Relaxed structures: P6/mmm SrAg5(11-21) on P6/mmm NbAu2(10-10)

2 cells of SrAg5(11-21) on 8 of NbAu2(10-10), with [1-100] along [1-219]; the film is strained by +0.6% and −4.6% in the plane and +2.1% along its normal. The learned potential PET-MAD placed the film on the substrate, for up to three pairs of terminations. DFT then relaxed up to 6 Å on each side of the interface, with the rest of the substrate held and the rest of the film rigid, and the same atoms of each slab alone.

The interface (50 Ag, 48 Au, 24 Nb and 10 Sr atoms), relaxed in r2SCAN+rVV10:
132
Lattice="-8.2005 -4.6504 0 5.467 -9.3007 0 0 0 35.84" pbc="T T F"
Au -4.09 -9.3 6.514
Au -1.356 -9.3 6.514
Au 1.377 -9.3 6.514
Au 4.111 -9.3 6.514
Au -6.823 -4.65 6.514
Au -4.09 -4.65 6.514
Au -1.356 -4.65 6.514
Au 1.377 -4.65 6.514
Au -4.096 -11.626 7.877
Au -1.362 -11.626 7.877
Au -6.829 -6.976 7.877
Au -4.096 -6.976 7.877
Au -1.362 -6.976 7.877
Au 1.371 -6.976 7.877
Au -4.096 -2.325 7.877
Au -1.362 -2.325 7.877
Nb -2.729 -13.946 9.161
Nb -5.462 -9.296 9.161
Nb -2.729 -9.296 9.161
Nb 0.005 -9.296 9.161
Nb 2.738 -9.296 9.161
Nb -5.462 -4.646 9.161
Nb -2.729 -4.646 9.161
Nb 0.005 -4.646 9.161
Au -1.368 -11.625 10.552
Au 1.366 -11.625 10.552
Au -4.101 -6.975 10.552
Au -1.368 -6.975 10.552
Au 1.366 -6.975 10.552
Au 4.099 -6.975 10.552
Au -1.368 -2.324 10.552
Au 1.366 -2.324 10.552
Au -4.1 -9.301 11.841
Au -1.367 -9.301 11.841
Au 1.367 -9.301 11.841
Au 4.1 -9.301 11.841
Au -6.834 -4.65 11.841
Au -4.1 -4.65 11.841
Au -1.367 -4.65 11.841
Au 1.367 -4.65 11.841
Nb -2.739 -11.617 13.236
Nb -0.006 -11.629 13.22
Nb -5.463 -6.982 13.222
Nb -2.733 -6.99 13.238
Nb -0.005 -6.976 13.229
Nb 2.732 -6.968 13.223
Nb -2.736 -2.328 13.219
Nb -0.005 -2.32 13.226
Au -1.386 -9.323 14.525
Au 1.346 -9.291 14.491
Au 4.087 -9.252 14.518
Au -4.093 -4.713 14.494
Au -1.348 -4.669 14.518
Au 1.378 -4.652 14.512
Au -6.847 -4.609 14.503
Au -4.112 -9.316 14.561
Au -6.82 -6.981 15.918
Au 1.374 -6.964 15.938
Au -4.132 -2.347 15.882
Au -1.36 -6.983 16.025
Au -1.374 -2.329 15.97
Au -1.409 -11.624 16.116
Au -4.09 -6.965 16.133
Au 4.08 -6.988 16.194
Nb 2.67 -9.353 17.006
Nb 0.03 -9.331 17.048
Nb -5.497 -4.653 16.964
Nb -2.687 -4.621 17.027
Nb -0.007 -0.084 17.037
Nb -2.766 -9.281 17.084
Nb 0.056 -4.612 17.105
Nb 2.706 -4.615 17.18
Ag -4.222 -2.712 18.597
Ag 1.214 -6.875 18.657
Ag 1.2 -2.296 18.677
Ag -1.436 -7.398 18.852
Ag -1.581 -1.879 18.871
Ag -1.381 -10.705 19.182
Ag 1.268 -9.444 19.632
Sr 4.017 -7.668 19.638
Ag -1.199 -4.57 19.585
Ag -6.695 -4.267 19.589
Ag -3.802 -9.145 19.664
Sr -4.058 -6.072 19.735
Ag 1.645 -4.624 20.187
Ag 0.346 -11.746 21.102
Ag 1.53 -7.22 21.634
Ag -2.724 -3.554 21.79
Sr -0.016 -1.968 21.832
Sr -1.247 -8.862 21.928
Ag -2.106 -12.287 22.033
Ag -4.161 -10.343 22.117
Ag 2.159 -10.058 22.103
Ag -5.043 -7.795 22.086
Ag -0.51 -5.389 22.075
Ag -5.582 -4.951 22.178
Ag -3.099 -5.946 23.147
Ag 3.696 -8.183 23.272
Ag -2.799 -11.082 24.47
Ag 1.309 -8.751 24.472
Ag -3.471 -8.365 24.471
Ag -0.753 -6.82 24.468
Ag -5.525 -6.426 24.472
Sr 1.989 -5.267 24.47
Ag -7.586 -4.495 24.468
Ag -1.432 -4.106 24.47
Sr -4.845 -2.942 24.47
Ag -2.105 -1.389 24.471
Ag -1.133 -9.255 25.706
Ag 0.234 -2.28 25.706
Ag -1.459 -11.738 26.872
Ag 1.219 -10.211 26.882
Ag -3.565 -9.835 26.93
Sr 3.972 -8.637 26.891
Ag -5.615 -7.886 26.882
Ag 0.591 -7.474 26.925
Sr -2.861 -6.312 26.891
Ag -6.242 -5.149 26.925
Ag -0.093 -4.762 26.872
Ag -2.198 -2.86 26.93
Ag 2.187 -5.603 28.234
Ag -4.647 -3.278 28.234
Ag -1.73 -13.212 29.28
Ag 2.668 -10.741 29.284
Sr -0.933 -9.62 29.266
Ag -4.166 -8.416 29.284
Ag -0.363 -6.236 29.28
Sr 0.434 -2.645 29.266
Ag -3.727 -11.327 29.38
Ag 1.956 -8.1 29.365
Ag -4.878 -5.775 29.365
Ag -2.36 -4.351 29.38

The strained slab of P6/mmm SrAg5(11-21) alone (50 Ag and 10 Sr atoms), relaxed in r2SCAN+rVV10:
60
Lattice="-8.2005 -4.6504 0 5.467 -9.3007 0 0 0 24" pbc="T T F"
Ag -1.695 -8.373 6.569
Ag -0.327 -1.397 6.569
Ag -1.962 -10.901 7.602
Ag 0.669 -9.399 7.59
Sr 3.496 -7.894 7.602
Ag -6.166 -7.079 7.584
Sr -3.341 -5.569 7.601
Ag -0.6 -3.923 7.606
Ag -4.042 -8.982 7.685
Ag 0.022 -6.676 7.688
Ag -6.806 -4.354 7.689
Ag -2.676 -2.002 7.684
Ag 0.355 -11.843 8.841
Ag 1.72 -4.868 8.841
Sr -1.415 -8.831 9.987
Sr -0.045 -1.856 9.987
Ag -2.059 -12.334 10.085
Ag -4.162 -10.44 10.099
Ag 1.997 -10.035 10.084
Ag -4.838 -7.708 10.082
Ag 1.378 -7.305 10.097
Ag -0.692 -5.359 10.087
Ag -5.454 -4.976 10.101
Ag -2.793 -3.466 10.096
Ag 3.714 -8.256 11.282
Ag -3.119 -5.931 11.283
Ag -2.823 -11.09 12.523
Ag 1.285 -8.759 12.525
Ag -3.495 -8.373 12.524
Ag -0.777 -6.828 12.521
Ag -5.549 -6.434 12.525
Sr 1.965 -5.275 12.523
Ag -7.611 -4.503 12.521
Ag -1.456 -4.114 12.523
Sr -4.869 -2.95 12.523
Ag -2.129 -1.397 12.524
Ag -1.157 -9.263 13.759
Ag 0.209 -2.288 13.759
Ag -1.484 -11.746 14.925
Ag 1.194 -10.219 14.935
Sr 3.948 -8.645 14.944
Ag -5.639 -7.894 14.935
Sr -2.885 -6.32 14.944
Ag -0.117 -4.77 14.925
Ag -3.589 -9.843 14.983
Ag 0.567 -7.482 14.978
Ag -6.266 -5.157 14.978
Ag -2.222 -2.868 14.983
Ag 2.162 -5.611 16.287
Ag -4.671 -3.286 16.287
Ag -1.754 -13.22 17.332
Ag 2.643 -10.749 17.337
Sr -0.957 -9.628 17.319
Ag -4.19 -8.424 17.337
Ag -0.388 -6.244 17.332
Sr 0.41 -2.653 17.319
Ag -3.751 -11.335 17.433
Ag 1.932 -8.108 17.418
Ag -4.902 -5.783 17.418
Ag -2.384 -4.359 17.433

The interface (50 Ag, 48 Au, 24 Nb and 10 Sr atoms), relaxed in r2SCAN+rVV10:
132
Lattice="-8.2005 -4.6504 0 5.467 -9.3007 0 0 0 38.4" pbc="T T F"
Au -4.09 -9.3 7.399
Au -1.356 -9.3 7.399
Au 1.377 -9.3 7.399
Au 4.111 -9.3 7.399
Au -6.823 -4.65 7.399
Au -4.09 -4.65 7.399
Au -1.356 -4.65 7.399
Au 1.377 -4.65 7.399
Au -4.096 -11.626 8.761
Au -1.362 -11.626 8.761
Au -6.829 -6.976 8.761
Au -4.096 -6.976 8.761
Au -1.362 -6.976 8.761
Au 1.371 -6.976 8.761
Au -4.096 -2.325 8.761
Au -1.362 -2.325 8.761
Nb -2.729 -13.946 10.045
Nb -5.462 -9.296 10.045
Nb -2.729 -9.296 10.045
Nb 0.005 -9.296 10.045
Nb 2.738 -9.296 10.045
Nb -5.462 -4.646 10.045
Nb -2.729 -4.646 10.045
Nb 0.005 -4.646 10.045
Au -1.368 -11.625 11.436
Au 1.366 -11.625 11.436
Au -4.101 -6.975 11.436
Au -1.368 -6.975 11.436
Au 1.366 -6.975 11.436
Au 4.099 -6.975 11.436
Au -1.368 -2.324 11.436
Au 1.366 -2.324 11.436
Au -4.1 -9.301 12.725
Au -1.367 -9.301 12.725
Au 1.367 -9.301 12.725
Au 4.1 -9.301 12.725
Au -6.834 -4.65 12.725
Au -4.1 -4.65 12.725
Au -1.367 -4.65 12.725
Au 1.367 -4.65 12.725
Nb -2.734 -11.637 14.107
Nb 0.001 -11.636 14.103
Nb -5.468 -6.967 14.117
Nb -2.736 -6.962 14.118
Nb -0.008 -6.97 14.115
Nb 2.735 -6.982 14.111
Nb -2.737 -2.334 14.121
Nb -0.001 -2.327 14.114
Au 1.374 -9.353 15.393
Au 4.115 -9.374 15.411
Au -4.101 -9.258 15.379
Au -1.364 -9.285 15.381
Au -6.827 -4.706 15.406
Au -4.112 -4.646 15.443
Au -1.391 -4.602 15.408
Au 1.342 -4.613 15.371
Au -4.086 -11.635 16.811
Au -1.327 -11.636 16.781
Au 1.33 -6.984 16.831
Au -1.415 -6.983 16.897
Au -4.13 -6.999 17.038
Au 1.358 -2.332 16.997
Au 1.389 -11.604 17.061
Au -1.37 -2.319 17.103
Nb 2.685 -4.741 17.798
Nb -2.714 -9.387 17.911
Nb -0.003 -9.256 17.911
Nb 2.736 -9.155 17.899
Nb -2.732 -4.686 17.95
Nb -0.018 -4.73 17.89
Nb -2.681 -13.895 17.971
Nb -5.483 -4.635 17.995
Ag -1.486 -11.723 19.541
Ag -4.382 -11.117 19.713
Ag 0.123 -2.401 19.727
Ag -1.367 -6.451 19.861
Ag 1.306 -7.833 20.175
Ag 1.196 -5.011 20.323
Sr 1.85 -11.142 20.384
Ag -1.278 -9.152 20.424
Ag 4.233 -9.09 20.395
Sr -4.433 -7.774 20.384
Ag -3.888 -4.813 20.455
Ag -6.659 -4.91 20.858
Ag 1.41 -2.914 22.431
Sr -2.777 -11.514 22.608
Ag 2.598 -8.504 22.59
Sr -1.258 -4.638 22.586
Ag -0.012 -9.845 22.723
Ag -2.016 -7.867 22.68
Ag 2.009 -5.843 22.705
Ag -5.104 -3.416 22.696
Ag -0.622 -1.104 22.679
Ag -4.232 -5.991 22.864
Ag 2.316 -10.954 23.822
Ag -4.545 -8.557 23.864
Ag -0.124 -11.402 25.104
Ag -2.186 -9.472 25.099
Ag 3.968 -9.083 25.102
Sr 0.555 -7.918 25.102
Ag -2.866 -6.758 25.102
Ag 3.296 -6.366 25.103
Sr -6.278 -5.593 25.102
Ag 1.242 -4.427 25.104
Ag -3.538 -4.04 25.103
Ag -0.82 -2.496 25.099
Ag -2.563 -11.915 26.322
Ag -1.196 -4.939 26.322
Ag -0.852 -10.128 27.537
Ag 3.206 -7.827 27.533
Ag -1.537 -7.398 27.524
Ag 1.145 -5.875 27.522
Ag -3.628 -5.501 27.533
Ag -5.689 -3.55 27.522
Ag 0.515 -3.152 27.537
Ag -0.17 -0.422 27.524
Sr -4.273 -9.001 27.572
Sr -2.906 -2.025 27.572
Ag 0.781 -8.303 28.781
Ag -6.053 -5.978 28.781
Sr -2.357 -12.253 29.967
Ag 0.482 -10.766 29.999
Ag 3.11 -9.27 29.983
Ag -1.635 -8.848 29.957
Ag -3.724 -6.945 29.983
Ag 2.476 -6.52 29.956
Sr -0.99 -5.278 29.967
Ag -4.358 -4.194 29.956
Ag 1.849 -3.79 29.999
Ag -0.268 -1.873 29.957
Ag -3.995 -9.464 31.048
Ag -2.628 -2.488 31.048

The strained slab of P6/mmm SrAg5(11-21) alone (50 Ag and 10 Sr atoms), relaxed in r2SCAN+rVV10:
60
Lattice="-8.2005 -4.6504 0 5.467 -9.3007 0 0 0 24" pbc="T T F"
Ag -0.761 -12.075 6.566
Sr 2.119 -10.567 6.638
Ag 4.891 -8.857 6.561
Sr -4.715 -8.235 6.638
Ag -1.939 -6.533 6.555
Ag 0.608 -5.097 6.567
Ag -1.484 -9.438 6.674
Ag 2.903 -6.958 6.677
Ag -3.931 -4.639 6.677
Ag -0.118 -2.46 6.674
Ag 0.348 -7.579 7.742
Ag -6.486 -5.254 7.745
Sr -2.775 -11.56 9.044
Ag -2.085 -8.029 9.021
Ag 1.967 -5.735 9.026
Sr -1.41 -4.586 9.042
Ag -4.865 -3.408 9.023
Ag -0.718 -1.055 9.023
Ag -0.025 -9.966 9.061
Ag 2.64 -8.449 9.067
Ag -4.197 -6.123 9.072
Ag 1.341 -2.993 9.061
Ag 2.321 -10.931 10.238
Ag -4.512 -8.607 10.237
Ag -0.116 -11.422 11.484
Ag -2.178 -9.491 11.48
Ag 3.976 -9.102 11.482
Sr 0.564 -7.938 11.482
Ag -2.857 -6.777 11.482
Ag 3.304 -6.385 11.483
Sr -6.27 -5.613 11.482
Ag 1.25 -4.447 11.484
Ag -3.53 -4.06 11.483
Ag -0.811 -2.516 11.48
Ag -2.554 -11.934 12.702
Ag -1.188 -4.959 12.702
Ag -0.844 -10.148 13.918
Ag 3.214 -7.846 13.914
Ag -1.529 -7.418 13.904
Ag 1.153 -5.895 13.902
Ag -3.62 -5.521 13.914
Ag -5.681 -3.57 13.902
Ag 0.523 -3.172 13.918
Ag -0.162 -0.442 13.904
Sr -4.265 -9.02 13.952
Sr -2.898 -2.045 13.952
Ag 0.789 -8.323 15.161
Ag -6.045 -5.998 15.161
Sr -2.349 -12.273 16.347
Ag -1.627 -8.868 16.338
Ag 2.484 -6.539 16.336
Sr -0.982 -5.297 16.347
Ag -4.35 -4.214 16.336
Ag -0.26 -1.893 16.338
Ag 0.49 -10.785 16.379
Ag 3.118 -9.29 16.363
Ag -3.716 -6.965 16.363
Ag 1.857 -3.81 16.379
Ag -3.986 -9.483 17.428
Ag -2.62 -2.508 17.428

The interface (50 Ag, 48 Au, 24 Nb and 10 Sr atoms), relaxed in r2SCAN+rVV10:
132
Lattice="-8.2005 -4.6504 0 5.467 -9.3007 0 0 0 36" pbc="T T F"
Au -4.096 -11.631 6.556
Au -1.362 -11.631 6.556
Au -6.829 -6.98 6.556
Au -4.096 -6.98 6.556
Au -1.362 -6.98 6.556
Au 1.371 -6.98 6.556
Au -4.096 -2.33 6.556
Au -1.362 -2.33 6.556
Nb -2.733 -9.302 7.928
Nb 0.001 -9.302 7.928
Nb 2.734 -9.302 7.928
Nb -5.466 -4.651 7.928
Nb -2.733 -4.651 7.928
Nb 0.001 -4.651 7.928
Nb 2.734 -4.651 7.928
Nb 0.001 -0.001 7.928
Au -4.097 -11.628 9.271
Au -1.364 -11.628 9.271
Au -6.83 -6.977 9.271
Au -4.097 -6.977 9.271
Au -1.363 -6.977 9.271
Au 1.37 -6.977 9.271
Au -4.097 -2.327 9.271
Au -1.363 -2.327 9.271
Au -4.1 -9.303 10.589
Au -1.366 -9.303 10.589
Au 1.367 -9.303 10.589
Au 4.101 -9.303 10.589
Au -6.833 -4.652 10.589
Au -4.1 -4.652 10.589
Au -1.366 -4.652 10.589
Au 1.367 -4.652 10.589
Nb -2.734 -11.626 11.925
Nb 0 -11.626 11.925
Nb -5.467 -6.976 11.925
Nb -2.734 -6.976 11.925
Nb 0 -6.976 11.925
Nb 2.733 -6.976 11.925
Nb -2.733 -2.325 11.925
Nb 0 -2.325 11.925
Au 1.366 -9.404 13.289
Au 4.104 -9.407 13.294
Au -4.1 -9.299 13.271
Au -1.373 -9.287 13.253
Au 1.368 -4.678 13.25
Au -6.839 -4.649 13.252
Au -4.112 -4.539 13.3
Au -1.375 -4.542 13.29
Au -4.075 -11.638 14.567
Au -1.32 -11.607 14.58
Au -4.132 -6.958 14.57
Au 1.371 -7.006 14.586
Au -1.387 -6.945 14.561
Au 1.32 -2.352 14.56
Au 1.383 -11.613 14.999
Au -1.379 -2.336 14.989
Nb -0.077 -9.223 15.848
Nb 2.769 -9.199 15.838
Nb 0.06 -4.737 15.846
Nb -2.696 -13.847 15.894
Nb -2.77 -4.755 15.862
Nb 2.743 -4.757 15.944
Nb -5.546 -4.75 15.881
Nb -2.73 -9.231 15.975
Au 1.17 -2.315 17.235
Au -3.968 -11.59 17.305
Au -1.127 -11.613 17.262
Au -4.222 -7.08 17.3
Au -1.375 -6.822 17.298
Au 1.408 -7.279 17.357
Ag -1.325 -1.344 17.883
Au -4.195 -3.728 18.031
Ag 1.281 -10.241 18.151
Au -1.349 -4.057 18.187
Ag 1.289 -4.787 18.471
Ag -1.3 -9.175 18.648
Ag -6.893 -4.665 18.853
Ag -4.152 -9.341 19.077
Ag -2.379 -11.439 19.74
Sr 3.143 -8.347 19.843
Ag -5.964 -7.173 19.766
Ag 0.014 -7.021 19.807
Sr -3.044 -6.009 19.919
Ag -2.639 -2.412 19.986
Ag 0.176 -12.187 20.608
Ag 1.717 -5.181 21.079
Ag -4.101 -10.813 22.044
Ag -5.507 -5.36 21.99
Sr -0.051 -2.338 21.978
Ag -2.095 -12.825 22.104
Sr -1.37 -9.358 22.073
Ag -4.739 -8.094 22.089
Ag 1.797 -10.425 22.175
Ag -0.749 -5.684 22.177
Ag 1.228 -7.639 22.253
Ag -2.934 -3.789 22.274
Ag 3.634 -8.632 23.306
Ag -3.194 -6.286 23.385
Ag -2.889 -11.472 24.576
Ag 1.218 -9.141 24.578
Ag -3.562 -8.755 24.576
Ag -0.843 -7.21 24.573
Ag -5.615 -6.816 24.578
Sr 1.898 -5.657 24.575
Ag -7.677 -4.885 24.573
Ag -1.523 -4.496 24.576
Sr -4.935 -3.332 24.575
Ag -2.195 -1.779 24.576
Ag -1.224 -9.645 25.811
Ag 0.143 -2.67 25.811
Ag -1.55 -12.128 26.977
Ag 1.128 -10.601 26.987
Ag -3.656 -10.225 27.036
Sr 3.882 -9.027 26.997
Ag -5.706 -8.276 26.987
Ag 0.501 -7.864 27.03
Sr -2.952 -6.702 26.997
Ag -6.333 -5.539 27.03
Ag -0.183 -5.152 26.977
Ag -2.289 -3.25 27.036
Ag 2.096 -5.993 28.339
Ag -4.738 -3.668 28.339
Sr -1.024 -10.01 29.371
Ag -4.257 -8.806 29.389
Ag -0.454 -6.626 29.385
Ag -7.288 -4.301 29.385
Sr 0.343 -3.035 29.371
Ag -2.89 -1.83 29.389
Ag -3.818 -11.717 29.485
Ag 1.865 -8.49 29.471
Ag -4.968 -6.165 29.471
Ag -2.451 -4.741 29.485
